Relaxed structures from a DFT study of S on O's site in HfZrO4 (P21)

They can include metastable forms and reference structures, such as a clean host or a free molecule. Learned potentials proposed many of the starting structures, and made any amorphous part.

A periodic cell (Hf16O63SZr16), relaxed in r2SCAN:
96
Lattice="-0.0046 0 10.5321 10.0993 0 5.2652 -0.0023 10.1551 5.266" pbc="T T T"
S 1.977 0.377 2.169
Zr 1.104 2.704 2.495
O 2.872 3.234 3.362
O 0.151 1.371 3.917
O 0.186 6.375 3.873
O 5.356 1.303 3.958
O 0.173 3.879 4.072
O 7.942 0.696 4.571
O 2.861 5.794 4.558
O 2.977 0.696 4.672
Hf 3.877 2.54 5.126
Hf 1.201 0.036 5.425
Hf 6.274 0.018 5.507
Hf 1.172 5.131 5.454
O 2.119 8.239 5.836
O 2.192 3.293 5.969
O 7.216 3.255 5.951
O 9.877 1.337 6.427
O 4.855 6.337 6.445
O 4.866 1.287 6.524
O 4.861 3.818 6.679
O 2.137 0.711 7.205
O 7.232 0.717 7.218
O 2.152 5.8 7.198
O 7.197 5.76 7.166
Zr 1.173 2.572 7.719
Zr 6.257 7.568 7.713
Zr 1.228 7.732 7.685
Zr 6.22 2.561 7.762
Zr 8.979 0.047 8.05
Zr 3.864 0.01 8.065
Zr 3.85 5.093 8.072
Zr 8.906 5.131 8.076
Zr 4.173 10.094 8.178
O 2.879 3.244 8.621
O 7.945 3.271 8.606
O 3.025 8.181 8.592
O 7.947 8.293 8.573
O 0.139 1.293 9.075
O 5.246 6.325 9.13
O 0.211 6.398 9.12
O 5.215 1.27 9.16
O 0.189 3.833 9.317
O 5.231 3.797 9.343
O 0.203 8.93 9.311
O 5.341 8.851 9.383
O 2.806 0.741 9.836
O 7.896 0.757 9.834
O 7.883 5.818 9.833
O 2.875 5.771 9.873
Hf 3.842 2.534 10.381
Hf 8.915 2.571 10.373
Hf 3.882 7.593 10.38
Hf 8.906 7.623 10.354
Hf 6.225 0.005 10.681
Hf 1.15 5.109 10.677
Hf 6.204 5.079 10.702
O 2.161 3.276 11.25
O 7.218 3.277 11.232
O 7.227 8.331 11.233
O 2.195 8.354 11.203
O 9.892 1.294 11.729
O 4.849 6.34 11.745
O 9.895 6.38 11.745
O 4.836 1.263 11.773
O 9.823 8.909 11.827
O 4.836 3.807 11.931
O 9.905 3.839 11.925
O 4.873 8.896 11.952
O 7.163 0.709 12.463
O 2.121 5.765 12.459
O 7.203 5.778 12.452
Zr 6.225 2.584 12.992
Zr 1.174 7.631 12.965
Zr 6.243 7.624 13.007
Zr 8.88 0.007 13.271
Zr 3.846 5.08 13.33
Zr 8.934 5.133 13.327
O 2.892 8.315 13.84
O 7.928 3.269 13.862
O 7.951 8.355 13.86
O 5.224 6.346 14.385
O 0.154 8.871 14.495
O 5.219 3.816 14.587
O 5.233 8.89 14.603
O 7.9 5.837 15.09
Hf 8.894 2.566 15.607
Hf 3.861 7.599 15.613
Hf 8.94 7.654 15.601
Hf 1.05 10.15 15.778
Hf 6.213 5.071 15.943
O 7.265 8.37 16.488
O 9.891 6.39 16.991
O 9.85 3.882 17.166
O 4.899 8.86 17.2
O 9.928 8.92 17.151

A periodic cell (Hf16O63SZr16, charge +2), relaxed in r2SCAN:
96
Lattice="-0.0046 0 10.5321 10.0993 0 5.2652 -0.0023 10.1551 5.266" pbc="T T T"
S 2.355 0.716 1.731
Zr 1.084 2.778 2.495
O 2.848 3.314 3.384
O 0.248 1.321 3.835
O 0.177 6.343 3.844
O 5.428 1.298 3.964
O 0.154 3.872 4.074
O 2.915 0.73 4.453
O 2.833 5.857 4.536
O 8.033 0.643 4.605
Hf 3.887 2.558 5.09
Hf 1.216 0.028 5.416
Hf 1.174 5.122 5.436
Hf 6.338 0 5.49
O 7.219 3.236 5.944
O 2.09 8.286 5.882
O 2.22 3.3 5.976
O 4.864 1.254 6.446
O 4.837 6.329 6.429
O 9.854 1.335 6.486
O 4.863 3.792 6.659
O 7.187 5.751 7.143
O 2.2 0.734 7.22
O 7.179 0.688 7.245
O 2.155 5.792 7.191
Zr 6.212 2.541 7.744
Zr 1.186 2.576 7.714
Zr 6.259 7.55 7.684
Zr 1.233 7.663 7.707
Zr 3.858 5.065 8.042
Zr 8.89 5.122 8.044
Zr 8.936 0.055 8.096
Zr 4.263 10.079 8.234
O 7.951 3.236 8.578
O 2.971 8.312 8.596
O 7.926 8.276 8.557
O 2.883 3.207 8.675
O 0.189 1.253 9.073
O 5.225 6.319 9.1
O 0.192 6.388 9.109
O 5.033 1.26 9.157
O 0.204 3.824 9.314
O 5.271 3.807 9.323
O 0.236 8.94 9.295
O 5.371 8.814 9.394
O 7.884 0.783 9.828
O 2.859 5.81 9.821
O 7.873 5.802 9.803
Hf 8.864 7.548 10.333
Hf 8.92 2.572 10.364
Hf 3.905 2.658 10.444
Hf 3.876 7.57 10.352
O 2.639 0.856 10.585
Hf 1.152 5.13 10.666
Hf 6.206 5.097 10.694
O 7.249 3.296 11.225
O 7.253 8.309 11.244
O 2.254 8.409 11.235
O 2.195 3.401 11.292
O 9.925 1.285 11.694
O 4.856 6.351 11.732
O 9.898 6.363 11.727
O 4.93 1.309 11.769
O 4.861 3.84 11.923
O 9.917 3.829 11.916
O 4.917 8.865 11.925
O 9.823 8.898 11.903
O 2.144 5.839 12.429
O 7.212 5.766 12.443
O 7.189 0.7 12.461
Zr 6.258 2.592 12.982
Zr 1.175 7.628 12.966
Zr 6.273 7.592 13.024
Zr 3.938 10.087 13.194
Zr 3.834 5.11 13.328
Zr 8.942 5.107 13.318
O 7.961 3.238 13.865
O 2.839 8.434 13.902
O 7.956 8.365 13.875
O 5.207 6.353 14.384
O 0.094 8.807 14.487
O 5.222 3.815 14.564
O 5.234 8.889 14.581
O 7.887 5.841 15.07
Hf 8.909 2.571 15.607
Hf 3.837 7.624 15.621
Hf 8.941 7.647 15.594
Hf 0.789 10.042 15.847
Hf 6.209 5.067 15.926
Hf 6.216 10.152 15.942
O 7.267 8.381 16.477
O 9.889 6.394 16.981
O 9.85 3.894 17.143
O 9.951 8.916 17.137
O 4.888 8.874 17.186
Zr 8.882 10.14 18.504

A periodic cell (Hf16O63SZr16, charge +4), relaxed in r2SCAN:
96
Lattice="-0.0046 0 10.5321 10.0993 0 5.2652 -0.0023 10.1551 5.266" pbc="T T T"
Zr 1.074 2.734 2.556
O 2.875 3.24 3.352
O 0.258 1.284 3.848
O 0.184 6.349 3.872
O 5.461 1.307 4.01
O 0.178 3.857 4.064
O 2.906 0.766 4.452
O 2.837 5.88 4.548
O 8.185 0.555 4.723
Hf 3.899 2.562 5.129
Hf 1.214 0.02 5.432
Hf 1.172 5.13 5.442
Hf 6.345 0.006 5.52
O 7.199 3.226 5.976
O 2.227 3.345 5.981
O 2.283 8.5 5.965
O 4.874 6.31 6.433
O 4.856 1.257 6.49
O 9.869 1.417 6.587
O 4.864 3.789 6.689
O 2.185 0.742 7.23
O 7.212 5.779 7.152
O 2.171 5.881 7.168
O 7.177 0.681 7.272
Zr 1.174 2.601 7.688
Zr 6.258 7.559 7.706
Zr 6.201 2.534 7.786
Zr 1.121 7.596 7.834
Zr 3.849 5.072 8.039
Zr 8.905 0.026 8.149
Zr 8.895 5.128 8.059
Zr 4.217 10.136 8.281
O 7.945 3.248 8.599
O 7.919 8.294 8.572
O 2.878 8.424 8.568
O 2.857 3.232 8.685
O 0.081 1.36 8.994
O 5.197 6.339 9.097
O 0.171 6.363 9.144
O 5.047 1.259 9.2
O 0.184 3.848 9.319
O 5.245 3.819 9.335
O 0.203 8.913 9.345
O 5.33 8.856 9.377
O 2.821 5.845 9.81
O 7.871 5.814 9.814
O 7.872 0.78 9.857
O 2.631 0.614 10.265
Hf 8.866 7.555 10.329
Hf 8.899 2.576 10.372
Hf 3.894 2.652 10.425
Hf 3.87 7.585 10.36
Hf 0.473 0.108 10.512
Hf 6.197 0.018 10.712
Hf 1.158 5.089 10.696
Hf 6.197 5.104 10.694
O 7.223 3.286 11.242
O 7.247 8.308 11.241
O 2.151 3.223 11.297
O 2.257 8.402 11.252
O 9.916 1.282 11.673
O 4.836 6.368 11.726
O 9.909 6.39 11.748
O 4.786 1.313 11.833
O 4.831 3.85 11.907
O 9.898 3.842 11.91
O 4.916 8.893 11.925
O 9.859 8.914 11.908
O 2.134 5.763 12.448
O 7.191 5.764 12.444
O 7.127 0.736 12.495
Zr 6.219 2.625 12.997
Zr 1.198 7.613 12.987
Zr 6.284 7.61 12.993
Zr 3.907 10.086 13.231
Zr 3.833 5.091 13.327
Zr 8.9 5.102 13.322
O 7.909 3.267 13.908
O 2.905 8.337 13.903
O 7.974 8.321 13.882
O 5.249 6.335 14.378
O 0.111 8.831 14.491
O 5.199 3.823 14.584
O 5.293 8.888 14.574
O 7.898 5.815 15.1
Hf 4.022 7.544 15.547
Hf 8.88 2.654 15.627
Hf 8.917 7.629 15.647
Hf 6.234 5.037 15.956
O 7.291 8.44 16.514
O 9.916 6.387 16.997
S 2.509 10.004 16.954
O 9.861 3.893 17.174
O 4.909 8.862 17.192
O 9.962 8.907 17.165
Zr 8.84 10.121 18.439

A periodic cell (Hf16O63SZr16, charge -2), relaxed in r2SCAN:
96
Lattice="-0.0046 0 10.5321 10.0993 0 5.2652 -0.0023 10.1551 5.266" pbc="T T T"
S 2.034 0.421 2.15
Zr 1.088 2.696 2.5
O 2.846 3.263 3.366
O 0.132 1.373 3.915
O 0.197 6.363 3.886
O 5.452 1.296 4.009
O 0.159 3.876 4.077
O 7.962 0.665 4.595
O 2.855 5.798 4.57
O 2.94 0.736 4.702
Hf 3.86 2.527 5.114
Hf 1.187 0.047 5.429
Hf 1.162 5.133 5.463
O 2.114 8.228 5.839
O 2.192 3.305 5.98
O 7.211 3.253 5.953
O 9.866 1.348 6.446
O 4.823 1.28 6.55
O 4.817 6.318 6.462
O 4.867 3.804 6.687
O 2.111 0.708 7.227
O 7.209 0.693 7.217
O 2.136 5.79 7.217
O 7.185 5.765 7.166
Zr 1.154 2.562 7.723
Zr 6.213 7.599 7.713
Zr 1.237 7.731 7.692
Zr 6.219 2.532 7.757
Zr 8.969 0.042 8.049
Zr 3.853 0.009 8.063
Zr 3.845 5.072 8.076
Zr 8.888 5.14 8.082
Zr 4.204 10.058 8.232
O 2.871 3.226 8.626
O 7.93 3.287 8.609
O 3.043 8.175 8.609
O 7.984 8.271 8.562
O 0.152 1.283 9.098
O 5.228 6.276 9.139
O 0.206 6.385 9.132
O 5.202 1.256 9.161
O 0.178 3.823 9.321
O 0.226 8.927 9.305
O 5.222 3.771 9.352
O 5.435 8.742 9.391
O 2.809 0.725 9.831
O 7.875 0.782 9.825
O 7.885 5.812 9.848
O 2.862 5.751 9.88
Hf 3.834 2.521 10.391
Hf 8.893 2.572 10.376
Hf 3.881 7.583 10.379
Hf 8.899 7.622 10.353
Hf 6.211 0.006 10.682
Hf 1.135 5.103 10.684
Hf 6.19 5.074 10.707
Hf 6.222 10.142 10.76
O 2.145 3.27 11.246
O 7.212 3.294 11.232
O 2.203 8.366 11.213
O 7.241 8.306 11.264
O 9.876 1.304 11.734
O 4.868 1.273 11.754
O 4.848 6.341 11.761
O 9.886 6.383 11.76
O 9.83 8.915 11.82
O 4.8 3.817 11.927
O 9.899 3.844 11.928
O 4.865 8.885 11.946
O 7.166 0.711 12.462
O 2.114 5.773 12.458
O 7.191 5.766 12.467
Zr 6.174 2.565 12.99
Zr 1.169 7.639 12.965
Zr 6.247 7.623 13.015
Zr 3.833 5.092 13.349
Zr 8.916 5.121 13.34
O 2.9 8.3 13.839
O 7.913 3.271 13.867
O 7.965 8.351 13.869
O 5.231 6.344 14.409
O 0.174 8.866 14.498
O 5.193 3.825 14.593
O 5.254 8.887 14.572
O 7.889 5.843 15.099
Hf 8.867 2.544 15.593
Hf 3.875 7.612 15.622
Hf 8.941 7.66 15.608
Hf 1.048 10.148 15.806
Hf 6.201 5.068 15.961
O 7.289 8.401 16.488
O 9.885 6.395 16.998
O 4.867 8.862 17.124
O 9.932 8.928 17.145
O 9.84 3.884 17.172
Zr 8.856 10.141 18.564

A periodic cell (Hf16O63SZr16, charge -1, atomic moments summing to 0.8 μB), relaxed in r2SCAN:
96
Lattice="-0.0046 0 10.5321 10.0993 0 5.2652 -0.0023 10.1551 5.266" pbc="T T T"
S 2.004 0.406 2.152
Zr 1.099 2.701 2.494
O 2.862 3.253 3.363
O 0.14 1.375 3.917
O 0.19 6.372 3.874
O 5.412 1.305 3.987
O 0.169 3.881 4.072
O 7.956 0.68 4.582
O 2.86 5.797 4.562
O 2.963 0.718 4.694
Hf 3.872 2.534 5.114
Hf 1.199 0.043 5.423
Hf 6.253 0.006 5.495
Hf 1.17 5.133 5.456
O 2.114 8.229 5.834
O 7.214 3.258 5.95
O 2.193 3.296 5.972
O 9.867 1.348 6.435
O 4.853 1.286 6.534
O 4.837 6.328 6.451
O 4.864 3.812 6.679
O 2.125 0.709 7.215
O 7.22 0.708 7.214
O 2.144 5.793 7.207
O 7.192 5.771 7.167
Zr 1.168 2.569 7.719
Zr 6.226 7.597 7.712
Zr 1.238 7.732 7.686
Zr 6.22 2.553 7.757
Zr 8.975 0.049 8.045
Zr 3.861 0.013 8.06
Zr 3.85 5.087 8.072
Zr 8.898 5.137 8.073
Zr 4.191 10.079 8.198
O 2.881 3.234 8.619
O 7.941 3.277 8.601
O 3.033 8.168 8.6
O 7.969 8.284 8.565
O 0.147 1.291 9.085
O 5.241 6.301 9.136
O 0.212 6.394 9.123
O 5.213 1.267 9.154
O 0.186 3.831 9.316
O 5.231 3.788 9.343
O 0.211 8.933 9.305
O 5.388 8.797 9.392
O 2.814 0.733 9.831
O 7.888 0.771 9.827
O 7.889 5.814 9.839
O 2.874 5.757 9.877
Hf 3.845 2.529 10.384
Hf 8.907 2.574 10.372
Hf 3.884 7.588 10.375
Hf 8.905 7.626 10.351
Hf 6.221 0.006 10.678
Hf 1.147 5.106 10.68
Hf 6.2 5.078 10.703
O 2.157 3.273 11.244
O 7.219 3.289 11.229
O 7.236 8.319 11.246
O 2.2 8.357 11.204
O 9.887 1.301 11.73
O 9.894 6.383 11.749
O 4.864 1.274 11.755
O 4.85 6.344 11.753
O 9.824 8.912 11.822
O 4.82 3.817 11.926
O 9.905 3.842 11.924
O 4.868 8.893 11.945
O 7.168 0.708 12.462
O 2.118 5.769 12.46
O 7.198 5.775 12.459
Zr 6.199 2.574 12.987
Zr 1.175 7.638 12.963
Zr 6.247 7.629 13.006
Zr 3.843 5.09 13.338
Zr 8.928 5.129 13.329
O 2.899 8.311 13.836
O 7.925 3.27 13.859
O 7.96 8.355 13.861
O 5.23 6.35 14.395
O 0.168 8.873 14.495
O 5.209 3.827 14.587
O 5.246 8.893 14.577
O 7.897 5.84 15.092
Hf 8.883 2.56 15.599
Hf 3.87 7.612 15.615
Hf 8.941 7.658 15.602
Hf 1.055 10.152 15.795
Hf 6.208 5.075 15.953
O 7.282 8.387 16.484
O 9.89 6.395 16.993
O 4.881 8.856 17.141
O 9.932 8.925 17.146
O 9.846 3.884 17.164
Zr 8.872 10.153 18.547

A periodic cell (Hf16O63SZr16, charge +1, atomic moments summing to 0.8 μB), relaxed in r2SCAN:
96
Lattice="-0.0046 0 10.5321 10.0993 0 5.2652 -0.0023 10.1551 5.266" pbc="T T T"
S 2.062 0.459 2.241
Zr 1.088 2.77 2.489
O 2.865 3.261 3.369
O 0.182 1.351 3.875
O 0.182 6.375 3.875
O 5.363 1.307 3.965
O 0.163 3.883 4.068
O 2.926 0.678 4.574
O 7.954 0.684 4.585
O 2.85 5.813 4.559
Hf 3.881 2.562 5.115
Hf 1.166 0.015 5.452
Hf 6.278 0.019 5.518
Hf 1.169 5.125 5.453
O 7.207 3.245 5.942
O 2.138 8.302 5.877
O 2.189 3.285 5.965
O 9.907 1.337 6.439
O 4.854 6.335 6.447
O 4.836 1.278 6.504
O 4.851 3.814 6.661
O 2.152 0.71 7.186
O 7.214 0.726 7.224
O 7.193 5.748 7.161
O 2.152 5.798 7.194
Zr 1.17 2.57 7.717
Zr 6.278 7.545 7.712
Zr 1.234 7.697 7.701
Zr 6.21 2.569 7.753
Zr 3.862 0.002 8.074
Zr 8.945 0.041 8.053
Zr 3.853 5.09 8.068
Zr 8.901 5.136 8.074
Zr 4.266 10.078 8.165
O 2.88 3.233 8.62
O 7.94 3.266 8.598
O 3.029 8.202 8.584
O 7.958 8.281 8.574
O 0.146 1.276 9.074
O 5.242 6.324 9.129
O 0.207 6.387 9.118
O 5.203 1.268 9.157
O 0.189 3.826 9.312
O 5.231 3.801 9.333
O 0.212 8.929 9.299
O 5.363 8.843 9.388
O 7.909 0.756 9.837
O 7.88 5.822 9.829
O 2.787 0.731 9.915
O 2.868 5.778 9.862
Hf 3.845 2.542 10.38
Hf 8.909 2.573 10.363
Hf 3.876 7.592 10.374
Hf 8.9 7.614 10.364
Hf 6.236 0.001 10.672
Hf 1.144 5.112 10.67
Hf 6.197 5.081 10.698
O 7.224 3.275 11.227
O 7.236 8.338 11.248
O 2.194 8.351 11.207
O 2.16 3.28 11.254
O 9.882 1.29 11.719
O 4.845 6.345 11.743
O 9.9 6.38 11.745
O 4.848 1.265 11.772
O 4.835 3.809 11.924
O 9.903 3.834 11.919
O 9.847 8.912 11.853
O 4.868 8.897 11.957
O 7.148 0.696 12.475
O 2.11 5.757 12.46
O 7.197 5.776 12.45
Zr 6.232 2.595 12.987
Zr 1.177 7.622 12.971
Zr 6.237 7.622 13.011
Zr 8.872 0.002 13.277
Zr 3.843 5.093 13.328
Zr 8.928 5.124 13.319
O 7.933 3.261 13.862
O 2.886 8.319 13.851
O 7.948 8.36 13.863
O 5.221 6.349 14.389
O 0.153 8.873 14.509
O 5.215 3.821 14.577
O 5.231 8.889 14.606
O 7.898 5.835 15.083
Hf 8.893 2.561 15.606
Hf 3.86 7.602 15.617
Hf 8.937 7.644 15.596
Hf 1.008 10.128 15.801
Hf 6.212 5.07 15.936
O 7.277 8.369 16.489
O 9.888 6.394 16.99
O 9.833 3.891 17.151
O 4.926 8.849 17.194
O 9.928 8.917 17.157

A periodic cell (Hf16O63SZr16, charge +3, atomic moments summing to 0.8 μB), relaxed in r2SCAN:
96
Lattice="-0.0046 0 10.5321 10.0993 0 5.2652 -0.0023 10.1551 5.266" pbc="T T T"
O 0.045 1.311 1.215
Zr 1.129 2.9 2.437
S 1.883 0.584 2.844
O 2.891 3.28 3.386
O 0.221 1.298 3.88
O 5.229 1.283 3.934
O 0.172 6.364 3.884
O 0.162 3.874 4.051
O 2.688 0.62 4.302
O 2.833 5.862 4.54
O 7.946 0.705 4.601
Hf 3.927 2.64 5.131
Hf 1.178 5.114 5.447
Hf 6.252 0.025 5.494
O 7.212 3.232 5.928
O 2.199 3.29 5.954
O 2.252 8.482 5.996
O 4.863 6.328 6.442
O 4.812 1.277 6.464
O 4.852 3.82 6.636
O 2.18 0.729 7.109
O 7.2 5.736 7.149
O 7.237 0.747 7.196
O 2.171 5.839 7.164
Zr 1.176 2.567 7.718
Zr 6.234 2.582 7.732
Zr 6.315 7.523 7.71
Zr 1.223 7.665 7.731
Zr 4.274 9.995 8.034
Zr 3.873 0.013 8.074
Zr 3.862 5.108 8.055
Zr 8.893 5.139 8.077
O 2.883 3.261 8.605
O 7.947 3.262 8.606
O 3.03 8.268 8.571
O 7.968 8.274 8.591
O 0.159 1.254 9.077
O 5.233 1.275 9.131
O 5.237 6.342 9.131
O 0.192 6.354 9.098
O 0.197 3.806 9.298
O 5.244 3.817 9.31
O 5.367 8.87 9.331
O 0.179 8.877 9.353
O 7.948 0.759 9.836
O 2.848 5.83 9.83
O 7.871 5.824 9.823
O 2.808 0.771 9.885
Hf 3.866 2.559 10.347
Hf 8.884 2.596 10.379
Hf 3.875 7.601 10.36
Hf 8.895 7.604 10.381
Hf 1.141 5.121 10.631
Hf 6.19 5.086 10.696
Hf 1.039 10.074 10.859
O 2.188 3.308 11.239
O 7.227 3.27 11.242
O 2.194 8.336 11.239
O 7.245 8.376 11.249
O 4.804 1.235 11.74
O 9.829 1.275 11.748
O 4.83 6.348 11.736
O 9.915 6.374 11.741
O 4.851 3.8 11.92
O 9.913 3.823 11.907
O 4.859 8.904 11.927
O 9.911 8.906 11.89
O 7.199 5.79 12.434
O 7.094 0.663 12.496
O 2.086 5.697 12.472
Zr 6.217 2.569 12.998
Zr 1.188 7.571 13.011
Zr 6.221 7.619 12.99
Zr 8.84 0.002 13.321
Zr 3.86 5.094 13.316
Zr 8.915 5.097 13.302
Zr 8.896 10.132 13.313
O 7.939 3.226 13.868
O 2.856 8.364 13.892
O 7.93 8.357 13.86
O 5.222 6.354 14.383
O 5.24 3.829 14.569
O 0.156 8.867 14.554
O 5.232 8.893 14.582
O 7.9 5.819 15.065
Hf 8.921 2.545 15.602
Hf 3.877 7.606 15.615
Hf 8.915 7.59 15.602
Hf 1.089 10.094 15.794
Hf 6.228 5.075 15.925
Hf 6.259 10.15 15.911
O 7.298 8.369 16.484
O 9.9 6.381 16.986
O 9.798 3.891 17.113
O 4.982 8.809 17.144
O 9.912 8.881 17.234

A periodic cell (Hf16O63SZr16), relaxed in r2SCAN:
96
Lattice="-0.0046 0 10.5321 10.0993 0 5.2652 -0.0023 10.1551 5.266" pbc="T T T"
O 2.274 0.845 1.82
Zr 1.267 2.771 2.263
Zr 3.849 0.033 2.792
O 2.917 3.243 3.34
S 0.394 1.188 3.799
O 5.238 1.286 3.852
O 0.154 6.359 3.892
O 0.162 3.869 4.042
O 7.894 0.747 4.563
O 2.821 5.851 4.56
O 2.965 0.611 4.652
Hf 3.86 2.521 5.102
Hf 6.198 0.031 5.409
Hf 1.153 5.082 5.43
O 2.183 3.275 5.938
O 7.236 3.277 5.956
O 2.217 8.386 6.003
O 9.931 1.313 6.387
O 4.849 1.294 6.478
O 4.838 6.359 6.471
O 4.855 3.824 6.647
O 2.181 0.696 7.228
O 7.164 0.754 7.161
O 2.137 5.778 7.188
O 7.191 5.793 7.181
Zr 1.167 2.547 7.723
Zr 6.226 2.586 7.721
Zr 6.234 7.637 7.738
Zr 1.177 7.62 7.765
Zr 3.85 5.085 8.048
Zr 3.907 0.018 8.08
Zr 8.893 5.101 8.078
O 2.916 3.226 8.55
O 7.914 3.292 8.631
O 2.883 8.349 8.62
O 7.944 8.315 8.63
O 0.197 1.27 9.118
O 5.254 1.288 9.122
O 0.155 6.31 9.115
O 5.222 6.353 9.13
O 0.202 3.808 9.287
O 5.236 3.827 9.317
O 5.286 8.885 9.315
O 0.178 8.757 9.414
O 2.876 0.738 9.805
O 7.878 0.739 9.809
O 2.836 5.855 9.803
O 7.869 5.85 9.842
Hf 3.907 2.527 10.33
Hf 3.904 7.628 10.329
Hf 8.891 2.57 10.391
Hf 8.924 7.638 10.375
Hf 1.142 5.139 10.63
Hf 1.19 0.037 10.707
Hf 6.239 0.015 10.717
Hf 6.198 5.088 10.695
Hf 1.258 10.003 10.872
O 2.215 3.34 11.073
O 7.207 3.3 11.229
O 2.223 8.216 11.293
O 7.296 8.441 11.299
O 4.891 1.295 11.714
O 4.823 6.36 11.737
O 9.884 6.356 11.74
O 9.886 1.248 11.777
O 4.836 3.824 11.926
O 9.896 3.809 11.91
O 4.864 8.899 11.908
O 9.951 8.892 11.955
O 7.215 0.723 12.457
O 2.095 5.648 12.484
O 7.171 5.792 12.451
Zr 6.212 2.557 12.994
Zr 6.179 7.614 12.992
Zr 1.198 7.563 13.078
Zr 8.748 10.021 13.241
Zr 8.921 0.014 13.342
Zr 3.869 5.088 13.348
Zr 8.887 5.08 13.314
O 7.935 3.243 13.848
O 7.898 8.245 13.9
O 2.911 8.318 13.885
O 5.225 6.357 14.413
O 5.234 3.818 14.594
O 0.203 8.89 14.64
O 5.255 8.899 14.597
O 7.898 5.78 15.104
Hf 8.92 2.551 15.607
Hf 3.869 7.642 15.651
Hf 8.909 7.581 15.667
Hf 6.204 5.081 15.966
O 7.263 8.382 16.525
O 9.906 6.365 17.014
O 9.861 3.88 17.111
O 4.864 8.899 17.205
O 9.959 8.852 17.294

A periodic cell (Hf16O63SZr16, charge +2), relaxed in r2SCAN:
96
Lattice="-0.0046 0 10.5321 10.0993 0 5.2652 -0.0023 10.1551 5.266" pbc="T T T"
O 1.933 0.696 2.235
Zr 1.208 2.946 2.28
O 2.92 3.214 3.334
S 0.729 0.875 3.409
O 5.286 1.294 3.878
O 0.131 6.314 3.904
O 0.162 3.773 4.031
O 7.889 0.742 4.536
O 2.785 5.884 4.546
O 3.04 0.61 4.703
Hf 3.87 2.535 5.122
Hf 6.208 0.068 5.447
Hf 1.141 5.072 5.441
O 2.201 3.304 5.936
O 7.217 3.291 5.945
O 2.248 8.452 6.047
O 10.022 1.393 6.266
O 4.852 1.314 6.518
O 4.839 6.376 6.481
O 4.85 3.846 6.643
O 7.181 0.827 7.143
O 2.138 5.803 7.172
O 7.2 5.838 7.158
O 2.199 0.673 7.255
Zr 1.176 2.53 7.674
Zr 6.213 2.615 7.715
Zr 6.232 7.627 7.74
Zr 1.192 7.617 7.774
Zr 3.841 5.09 8.045
Zr 3.91 0.026 8.118
Zr 8.861 5.119 8.065
Zr 3.955 10.149 8.139
O 2.91 3.216 8.551
O 7.913 3.312 8.617
O 7.913 8.341 8.673
O 2.876 8.375 8.669
O 0.132 1.229 8.962
O 0.155 6.303 9.111
O 5.214 6.371 9.141
O 5.276 1.296 9.176
O 0.202 3.788 9.269
O 5.231 3.849 9.304
O 5.279 8.909 9.33
O 0.159 8.728 9.461
O 8.007 0.75 9.723
O 2.834 5.848 9.805
O 7.841 5.876 9.835
O 2.849 0.758 9.928
Hf 3.902 2.563 10.332
Hf 8.825 2.59 10.381
Hf 3.898 7.614 10.35
Hf 8.905 7.617 10.399
Hf 1.12 0.003 10.625
Hf 1.124 5.136 10.602
Hf 6.252 0.043 10.716
Hf 6.176 5.109 10.692
Hf 1.324 9.955 10.852
O 2.204 3.318 11.1
O 7.203 3.327 11.215
O 2.236 8.167 11.338
O 7.372 8.545 11.409
O 10.036 1.265 11.465
O 9.886 6.36 11.748
O 4.804 1.278 11.781
O 4.797 6.359 11.759
O 4.836 3.831 11.912
O 9.872 3.802 11.902
O 4.873 8.91 11.932
O 9.974 8.897 11.957
O 7.266 0.841 12.367
O 7.167 5.826 12.432
O 2.04 5.55 12.512
Zr 6.191 2.596 13.001
Zr 6.134 7.59 13.018
Zr 1.201 7.536 13.108
Zr 8.633 9.89 13.177
Zr 8.883 5.091 13.309
Zr 3.846 5.076 13.359
O 7.9 3.286 13.836
O 2.898 8.353 13.917
O 7.85 8.212 13.955
O 5.201 6.355 14.425
O 5.215 3.83 14.587
O 5.256 8.906 14.631
O 0.182 8.847 14.656
O 7.894 5.787 15.107
Hf 8.892 2.559 15.563
Hf 8.904 7.569 15.698
Hf 3.855 7.651 15.669
Hf 6.201 5.084 15.954
O 7.323 8.479 16.583
O 9.92 6.387 17.025
O 9.8 3.931 17.083
O 4.918 8.92 17.223
O 10.009 8.87 17.339
Zr 8.86 10.119 18.559
